Relaxed surfaces of TlGaInI3 (P21/m)

Miller indices refer to the conventional cell with roughly a = 6.8 Å, b = 4.8 Å, c = 13.4 Å, beta = 97.3°. A slab's termination, or an adsorbate's site, needn't be the most stable one. Unless it was free, the lattice is the bulk crystal's, which may come from another functional.

A (100) slab (4 Ga, 12 I, 4 In and 4 Tl atoms), relaxed in r2SCAN+rVV10:
24
Lattice="4.6874 0 0 0 13.4746 0 0 0 26.9649" pbc="T T F"
I 3.516 7.319 7.296
Tl 1.172 9.833 7.372
I 3.516 12.224 8.507
Ga 1.172 1.216 8.808
In 1.172 5.87 9.149
I 3.516 3.283 9.569
I 1.172 9.311 10.625
In 3.516 6.925 11.293
Ga 3.516 11.524 11.311
I 1.172 0.308 11.67
Tl 3.516 2.519 12.944
I 1.172 5.067 12.899
Tl 1.172 10.956 14.021
I 3.516 8.407 14.066
I 3.516 13.166 15.295
Ga 1.172 1.951 15.654
In 1.172 6.55 15.672
I 3.516 4.164 16.34
I 1.172 10.191 17.396
In 3.516 7.605 17.815
Ga 3.516 12.259 18.157
I 1.172 1.251 18.458
Tl 3.516 3.642 19.593
I 1.172 6.156 19.669

A (100) slab (4 Ga, 12 I, 4 In and 4 Tl atoms), relaxed in r2SCAN+rVV10:
24
Lattice="4.6874 0 0 0 13.4746 0 0 0 26.9411" pbc="T T F"
I 1.172 9.736 7.258
In 3.516 7.417 7.7
I 1.172 0.419 8.19
Ga 3.516 11.873 8.45
I 1.172 5.131 9.387
Tl 3.516 2.683 9.696
Tl 1.172 10.884 10.623
I 3.516 8.441 10.742
I 3.516 13.169 11.929
Ga 1.172 2.016 12.219
In 1.172 6.52 12.269
I 3.516 4.088 12.968
I 1.172 10.218 13.973
In 3.516 7.787 14.672
Ga 3.516 12.291 14.722
I 1.172 1.137 15.012
I 1.172 5.866 16.199
Tl 3.516 3.422 16.318
Tl 1.172 11.623 17.245
I 3.516 9.176 17.554
Ga 1.172 2.433 18.491
I 3.516 0.413 18.751
In 1.172 6.89 19.241
I 3.516 4.571 19.683

A (013) slab (8 Ga, 24 I, 8 In and 8 Tl atoms), relaxed in r2SCAN+rVV10:
48
Lattice="6.7748 0 0 -1.6547 19.4055 0 0 0 25.1555" pbc="T T F"
I 1.743 11.404 7.315
Tl 0.057 14.566 7.345
In 3.178 1.756 7.426
I -0.008 17.93 7.391
I 3.337 5.064 7.486
Ga 2.236 8.309 7.527
I 0.039 2.404 8.037
I 3.37 15.266 8.042
I 5.04 8.965 8.14
Tl -0.261 5.785 8.274
Ga 4.304 12.275 8.304
In 3.889 18.692 8.295
Ga 2.39 4.718 10.358
Tl 0.164 11.177 10.373
In 1.325 17.692 10.392
I 1.711 8.027 10.55
I -0.058 14.574 10.63
I 3.405 1.691 10.657
Ga 4.482 8.787 11.234
I 3.416 11.905 11.181
I 5.032 5.564 11.312
In 3.626 15.312 11.333
I 5.13 18.443 11.293
Tl -0.062 2.482 11.416
Tl 0.062 7.708 13.74
I 1.743 4.626 13.844
In 1.494 14.283 13.823
Ga 2.292 1.403 13.922
I -0.01 11.153 13.863
I 1.704 17.69 13.975
I 3.37 8.499 14.498
I 5.178 15.021 14.526
I 5.063 2.163 14.606
Ga 4.385 5.473 14.798
In 3.795 11.904 14.763
Tl 4.956 18.419 14.783
Tl 0.261 4.405 16.881
In 1.231 10.904 16.861
Ga 0.816 17.32 16.851
I 1.734 1.225 17.016
I -0.039 7.787 17.118
I 1.75 14.33 17.113
Ga 4.539 1.881 17.629
I 3.438 5.126 17.669
In 3.596 8.434 17.729
I 5.128 11.666 17.764
Tl 5.063 15.03 17.811
I 3.377 18.192 17.841

A (101) slab (4 Ga, 12 I, 4 In and 4 Tl atoms), relaxed in r2SCAN+rVV10:
24
Lattice="4.6874 0 0 0 15.8078 0 0 0 24.3832" pbc="T T F"
In 3.516 4.75 7.318
I 3.516 1.473 7.364
Ga 1.172 15.18 7.428
Tl 1.172 10.179 8.142
I 3.516 12.69 8.194
I 3.516 7.803 9.078
I 1.172 4.32 9.496
I 1.172 15.355 10.419
Tl 3.516 2.014 10.752
Ga 3.516 13.075 11.051
In 1.172 7.014 11.336
I 1.172 10.836 11.354
I 3.516 4.972 13.029
In 3.516 8.794 13.047
Ga 1.172 2.733 13.332
Tl 1.172 13.794 13.631
I 3.516 0.452 13.964
I 3.516 11.488 14.887
I 1.172 8.005 15.305
I 1.172 3.118 16.189
Tl 3.516 5.629 16.241
Ga 3.516 0.627 16.955
I 1.172 14.335 17.019
In 1.172 11.058 17.065

A (012) slab (6 Ga, 18 I, 6 In and 6 Tl atoms), relaxed in r2SCAN+rVV10:
36
Lattice="6.7748 0 0 -1.6547 16.3314 0 0 0 26.0015" pbc="T T F"
Ga 2.395 0.705 7.57
I 5.05 1.786 7.953
I 1.692 14.179 7.978
In 1.438 10.718 8.568
Tl 4.859 15.014 8.714
I 5.155 11.594 9.032
I 0.036 7.646 9.119
Tl 0.182 4.368 9.762
In 3.932 8.533 9.883
I 3.483 5.074 10.383
I 1.783 1.154 10.544
Ga 0.746 14.233 10.949
Ga 4.509 2.239 10.989
I 1.785 11.247 11.724
I 3.392 15.162 11.716
In 1.443 7.912 12.286
Tl 5.136 12.205 12.389
I 5.16 8.777 12.884
I -0.04 4.864 13.117
Tl -0.016 1.436 13.612
In 3.677 5.729 13.716
I 3.335 2.394 14.278
I 0.073 14.81 14.286
Ga 0.612 11.402 15.013
Ga 2.719 15.739 15.053
I 3.337 12.487 15.457
I 1.637 8.567 15.619
In 1.188 5.108 16.119
Tl 4.938 9.272 16.24
I 5.084 5.995 16.882
I -0.035 2.046 16.97
Tl -1.394 14.958 17.288
In 3.682 2.922 17.434
I 0.07 11.855 18.049
I 1.773 15.793 18.023
Ga 2.725 12.936 18.432

A (10-1) slab (4 Ga, 12 I, 4 In and 4 Tl atoms), relaxed in r2SCAN+rVV10:
24
Lattice="4.6874 0 0 0 14.3193 0 0 0 25.4159" pbc="T T F"
Tl 3.516 2.447 7.659
In 3.516 7.345 7.702
I 3.516 13.111 7.821
I 1.172 4.785 8.174
I 1.172 9.69 8.205
Ga 1.172 0.441 9.036
Ga 3.516 11.021 9.834
I 3.516 2.263 10.885
I 3.516 7.109 10.857
I 1.172 13.043 11.291
In 1.172 4.65 11.437
Tl 1.172 9.437 11.857
Tl 3.516 0.038 13.559
In 3.516 4.824 13.979
I 3.516 10.751 14.125
I 1.172 7.211 14.531
I 1.172 2.365 14.558
Ga 1.172 12.773 15.582
Ga 3.516 9.033 16.38
I 3.516 4.69 17.241
I 3.516 14.104 17.211
I 1.172 10.683 17.595
In 1.172 2.13 17.714
Tl 1.172 7.027 17.756

A (011) slab (6 Ga, 18 I, 6 In and 6 Tl atoms), relaxed in r2SCAN+rVV10:
36
Lattice="6.7748 0 0 -1.6547 14.1704 0 0 0 26.6148" pbc="T T F"
I 0.047 6.878 7.197
Ga 0.779 13.731 7.476
I 5.058 0.732 7.574
In 3.85 7.652 7.799
Tl 0.091 3.847 8.567
I 1.702 11.094 8.742
I 3.446 4.673 9.004
Tl 4.859 12.221 9.172
In 1.322 7.897 10.035
I 1.758 0.919 10.149
Ga 4.48 2.007 10.444
I 5.157 8.979 10.528
I -0.031 5.224 11.643
Ga 0.741 12.014 11.588
In 3.673 6.192 12.018
I 3.386 13.232 11.998
Tl 0.109 2.09 13.028
I 1.739 9.517 13.183
I 3.381 3.103 13.432
Tl 5.011 10.53 13.587
In 1.447 6.428 14.597
I 0.08 13.558 14.616
Ga 4.379 0.606 15.027
I 5.151 7.396 14.972
I -0.037 3.641 16.087
Ga 0.64 10.613 16.171
I 3.362 11.701 16.466
In 3.798 4.723 16.579
Tl 0.261 0.399 17.443
I 1.674 7.947 17.611
I 3.418 1.526 17.873
Tl 5.029 8.773 18.048
In 1.27 4.968 18.816
I 0.063 11.888 19.041
Ga 2.686 13.06 19.139
I 5.073 5.741 19.417

A (21-2) slab (8 Ga, 24 I, 8 In and 8 Tl atoms), relaxed in r2SCAN+rVV10 with the first 24 atoms held:
48
Lattice="11.5666 0 0 2.999 14.0018 0 0 0 26.7287" pbc="T T F"
I 12.592 13.251 11.529
I 4.832 3.742 11.616
I 5.868 8.513 11.636
Ga 7.33 1.71 11.676
In 11.427 7.381 11.662
Tl 10.688 2.724 12.037
Tl 3.877 11.278 12.084
Ga 7.235 12.291 12.444
I 8.698 5.489 12.485
In 3.139 6.621 12.459
I 9.733 10.26 12.505
I 1.973 0.751 12.592
I 5.794 0.063 14.151
I 1.033 4.556 14.238
Ga 3.531 2.524 14.299
In 7.628 8.194 14.284
I 2.069 9.326 14.258
Tl 6.889 3.538 14.659
Tl 11.645 12.092 14.706
I 4.898 6.303 15.107
In 10.906 7.435 15.081
I 5.934 11.074 15.127
Ga 3.436 13.105 15.067
I 9.741 1.565 15.214
Ga 3.037 10.711 7.383
I 12.606 12.98 7.374
In 10.642 4.902 7.561
I 9.67 7.628 8.941
I 4.932 12.377 8.937
I 8.612 2.863 9.019
Ga 11.023 0.626 9.247
Tl 2.925 1.738 9.567
Tl 7.855 10.469 9.682
Ga 11.147 11.375 9.657
In 6.952 5.763 9.847
I 1.044 4.675 9.928
I 13.493 9.461 9.901
I 8.776 13.932 10.024
I 2.045 0.891 16.717
I 8.818 5.373 16.746
I 9.747 10.14 16.823
Ga 11.063 3.561 16.866
In 3.796 9.068 16.933
Tl 2.769 4.425 17.042
Tl 7.746 12.901 17.098
I 13.748 11.883 17.674
I 12.647 7.174 17.806
In 11.752 9.972 19.185

A (102) slab (6 Ga, 18 I, 6 In and 6 Tl atoms), relaxed in r2SCAN+rVV10:
36
Lattice="4.6874 0 0 0 20.2485 0 0 0 29.1488" pbc="T T F"
I 3.516 6.108 7.335
Tl 1.172 3.679 7.73
In 3.516 18.403 8.558
I 3.516 1.611 9.372
I 3.516 15.269 9.516
Ga 3.516 6.956 10.014
Ga 1.172 13.266 10.147
I 1.172 5.073 10.75
I 1.172 18.578 10.772
I 3.516 11.057 11.561
In 1.172 1.39 11.735
Tl 1.172 8.627 12.109
Tl 3.516 16.697 12.651
In 3.516 3.532 12.963
I 1.172 14.237 12.988
I 3.516 6.672 13.868
I 3.516 20.189 14.038
Ga 3.516 12.173 14.233
Ga 1.172 18.149 14.916
I 1.172 10.134 15.111
I 1.172 3.402 15.28
In 1.172 6.543 16.186
I 3.516 16.086 16.161
Tl 1.172 13.626 16.498
Tl 3.516 1.447 17.04
In 3.516 8.684 17.414
I 1.172 19.266 17.588
I 3.516 5.001 18.399
I 3.516 11.745 18.377
Ga 3.516 17.057 19.001
Ga 1.172 3.119 19.134
I 1.172 15.054 19.633
I 1.172 8.464 19.776
In 1.172 11.919 20.591
Tl 3.516 6.395 21.418
I 1.172 3.966 21.814

A (10-2) slab (6 Ga, 18 I, 6 In and 6 Tl atoms), relaxed in r2SCAN+rVV10:
36
Lattice="4.6874 0 0 0 17.8974 0 0 0 28.7876" pbc="T T F"
Ga 1.172 4.484 7.399
I 1.172 8.13 7.667
In 3.516 10.417 7.889
Tl 1.172 16.117 7.976
I 1.172 1.571 8.314
I 3.516 5.021 9.31
I 1.172 12.882 9.333
I 3.516 16.28 10.249
In 1.172 7.263 10.694
Tl 3.516 1.955 10.796
I 3.516 9.629 10.982
Ga 3.516 13.481 11.298
Ga 1.172 17.742 12.412
I 1.172 3.761 12.749
Tl 1.172 11.426 12.853
In 3.516 6.133 12.989
I 1.172 14.99 13.424
I 3.516 0.51 14.346
I 1.172 8.382 14.442
I 3.516 11.799 15.364
In 1.172 2.759 15.798
Tl 3.516 15.363 15.935
I 3.516 5.131 16.039
Ga 3.516 9.048 16.376
Ga 1.172 13.309 17.489
I 1.172 17.16 17.806
Tl 1.172 6.938 17.991
In 3.516 1.629 18.093
I 1.172 10.51 18.539
I 1.172 3.871 19.477
I 3.516 13.907 19.455
I 3.516 7.321 20.474
Tl 3.516 10.673 20.811
In 1.172 16.373 20.899
I 3.516 0.762 21.121
Ga 3.516 4.408 21.389

A (11-1) slab (6 Ga, 18 I, 6 In and 6 Tl atoms), relaxed in r2SCAN+rVV10:
36
Lattice="8.2383 0 0 -4.0278 13.6863 0 0 0 26.0025" pbc="T T F"
I 2.104 9.451 7.332
I -1.951 8.082 7.512
Ga 0.037 11.419 8.077
Tl 4.775 10.887 8.723
In 3.875 6.572 8.954
I 2.131 0.632 9.122
I 2.124 13.179 9.334
In 0.444 7.521 9.389
Tl -0.471 2.695 9.83
Ga 4.333 1.764 10.495
I -0.546 10.258 10.935
I 6.199 5.586 10.995
I 3.633 8.873 11.237
I 2.069 4.232 11.43
Ga -2.751 12.44 11.768
Tl 2.156 11.686 12.551
In 1.029 7.096 12.721
I 7.658 1.382 12.933
I 3.485 0.259 13.069
In -2.152 8.232 13.281
Tl 4.959 3.641 13.451
Ga 1.627 2.888 14.234
I -3.193 11.096 14.573
I 3.481 6.455 14.765
I 0.916 9.741 15.007
I -0.577 5.069 15.067
Ga 2.782 13.563 15.508
Tl -0.652 12.632 16.172
In -1.568 7.806 16.613
I 4.991 2.149 16.668
I 0.773 1.009 16.88
In 3.24 8.755 17.048
Tl 2.34 4.44 17.279
Ga 7.077 3.908 17.926
I 0.828 7.245 18.49
I 5.011 5.876 18.671

A (001) slab (2 Ga, 6 I, 2 In and 2 Tl atoms), relaxed in r2SCAN+rVV10:
12
Lattice="4.6874 0 0 0 6.7748 0 0 0 26.8115" pbc="T T F"
In 1.172 3.172 7.503
I 1.172 6.771 8.163
I 3.516 3.388 9.731
Tl 3.516 6.707 10.53
Ga 1.172 2.243 11.885
I 1.172 5.029 12.836
I 3.516 1.746 13.976
Ga 3.516 4.532 14.927
Tl 1.172 0.067 16.282
I 1.172 3.387 17.08
I 3.516 0.004 18.649
In 3.516 3.603 19.309

A (110) slab (6 Ga, 18 I, 6 In and 6 Tl atoms), relaxed in r2SCAN+rVV10 with the first 14 atoms held:
36
Lattice="8.2383 0 0 -1.3608 13.4058 0 0 0 26.9775" pbc="T T F"
I 2.093 9.642 11.126
Tl 7.672 2.529 11.638
In 3.74 6.109 12.02
Ga 4.291 1.635 12.087
Ga -0.081 11.5 12.607
In 0.47 7.026 12.674
Tl 4.777 10.606 13.056
I 2.117 3.493 13.567
I 6.211 4.903 13.648
I 2.107 12.579 14.2
I 7.675 0.285 14.339
I 3.571 7.962 14.89
I -0.574 9.371 14.972
Tl 5.005 2.259 15.483
I 0.726 8.553 7.208
I 4.785 9.893 7.397
Tl 2.355 2.881 8.125
In 6.496 6.761 8.088
Ga 2.72 11.563 8.699
In 3.106 7.47 8.891
Tl -0.815 10.89 9.198
I 4.855 3.799 9.835
I 0.629 5.102 9.756
I 4.758 12.9 10.37
I 2.048 0.622 10.49
I 6.281 8.233 10.982
In 1.218 5.676 15.788
Ga 1.644 1.416 16.187
Ga 5.378 11.626 16.341
In 5.964 6.456 16.502
Tl 2.011 10.484 16.763
I 7.711 3.177 17.392
I 3.536 4.568 17.505
I 4.873 0.042 18.115
I -0.663 12.372 18.085
Ga 7.225 1.084 19.51

A (10-3) slab (6 Ga, 18 I, 6 In and 6 Tl atoms), relaxed in r2SCAN+rVV10:
36
Lattice="4.6874 0 0 0 22.9649 0 0 0 26.3893" pbc="T T F"
Tl 1.172 10.417 7.585
I 1.172 7.112 8.124
Ga 1.172 16.665 8.35
I 1.172 13.695 8.688
In 1.172 1.412 8.803
I 3.516 3.552 8.939
I 1.172 20.216 9.382
I 3.516 10.182 9.872
Ga 3.516 7.148 10.057
In 3.516 22.283 10.11
I 3.516 16.85 10.345
Tl 1.172 4.942 11.207
Tl 3.516 13.51 11.152
I 1.172 1.507 12.033
In 1.172 18.698 12.198
Ga 1.172 11.054 12.259
I 1.172 8.209 12.677
I 3.516 20.966 12.934
I 1.172 14.882 13.455
I 3.516 4.675 13.713
Ga 3.516 1.829 14.13
In 3.516 17.15 14.191
I 3.516 11.376 14.356
Tl 3.516 7.941 15.183
Tl 1.172 22.338 15.238
I 1.172 18.999 16.044
Ga 1.172 5.736 16.333
In 1.172 13.565 16.279
I 1.172 2.701 16.517
I 3.516 15.632 17.007
I 1.172 9.332 17.451
In 3.516 11.472 17.586
I 3.516 22.153 17.701
Ga 3.516 19.184 18.04
I 3.516 5.771 18.266
Tl 3.516 2.467 18.804

A (010) slab (6 Ga, 18 I, 6 In and 6 Tl atoms), relaxed in r2SCAN+rVV10:
36
Lattice="6.7748 0 0 -1.6547 13.3727 0 0 0 26.1185" pbc="T T F"
I 1.652 0.469 7.132
I 0.035 5.105 7.116
I 1.659 9.652 7.209
Tl 4.869 10.722 7.291
Ga 4.273 1.578 7.4
In 3.887 6.102 7.379
In 1.382 7.129 9.349
Tl 0.146 2.637 9.42
Ga 0.65 11.539 9.354
I 3.32 12.797 9.529
I 3.414 3.663 9.555
I 5.154 8.241 9.557
I 1.732 9.659 11.833
I 1.737 0.577 11.88
I -0.026 5.097 11.869
Tl 5.003 10.772 11.919
Ga 4.402 1.73 12.039
In 3.74 6.185 11.967
Ga 0.718 11.642 14.079
Tl 0.117 2.601 14.199
In 1.38 7.187 14.152
I 5.146 8.276 14.249
I 3.383 12.796 14.239
I 3.388 3.713 14.285
I 1.8 0.576 16.59
I -0.034 5.132 16.562
I 1.706 9.71 16.564
Tl 4.974 10.736 16.699
Ga 4.471 1.834 16.765
In 3.738 6.244 16.769
In 1.233 7.271 18.739
Ga 0.847 11.794 18.718
Tl 0.251 2.65 18.827
I 3.461 3.721 18.91
I 5.085 8.267 19.002
I 3.468 12.904 18.987
